Relaxed structures: P63/mmc InSe(0001) on Fm-3m SrF2(111)

1 cell of InSe(0001) on 1 of SrF2(111), with [1-210] along [10-1]; the film is strained by +1.4% and +1.4% in the plane and −0.8% along its normal. The learned potential PET-MAD placed the film on the substrate, for up to three pairs of terminations. DFT then relaxed up to 6 Å on each side of the interface, with the rest of the substrate held and the rest of the film rigid, and the same atoms of each slab alone.

The interface (12 F, 6 In, 6 Se and 6 Sr atoms), relaxed in r2SCAN+rVV10:
30
Lattice="4.0827 0 0 -2.0414 3.5358 0 0 0 56" pbc="T T F"
F 0.004 0.002 6.539
Sr 2.043 1.178 7.354
F 0.004 2.357 8.193
F 2.043 1.18 9.831
Sr -0.002 2.357 10.67
F 0 0 11.507
F 0 2.357 13.174
Sr 0 0 14.007
F 2.041 1.179 14.841
F 0 0 16.508
Sr 2.041 1.179 17.341
F 0 2.357 18.174
F 2.041 1.179 19.841
Sr -0.001 2.358 20.677
F 4.08 0.001 21.514
F -0.006 2.36 23.154
Sr 4.076 0.003 23.996
F 2.033 1.183 24.818
Se 4.045 0.022 27.412
In 2.003 1.201 28.618
In 1.997 1.205 31.408
Se 4.038 0.027 32.641
Se 1.997 1.206 35.761
In 4.038 0.027 36.998
In 4.038 0.027 39.794
Se 1.997 1.205 41.03
Se 4.038 0.027 44.15
In 1.997 1.205 45.388
In 1.992 1.215 48.188
Se 4.036 0.036 49.426

The strained slab of P63/mmc InSe(0001) alone (6 In and 6 Se atoms), relaxed in r2SCAN+rVV10:
12
Lattice="4.0827 0 0 -2.0414 3.5358 0 0 0 35.84" pbc="T T F"
Se 4.035 0.032 6.892
In 1.994 1.21 8.132
In 1.984 1.216 10.929
Se 4.025 0.036 12.162
Se 1.984 1.216 15.283
In 4.025 0.037 16.52
In 4.025 0.036 19.315
Se 1.984 1.215 20.552
Se 4.025 0.037 23.672
In 1.984 1.215 24.909
In 1.98 1.225 27.71
Se 4.023 0.046 28.948
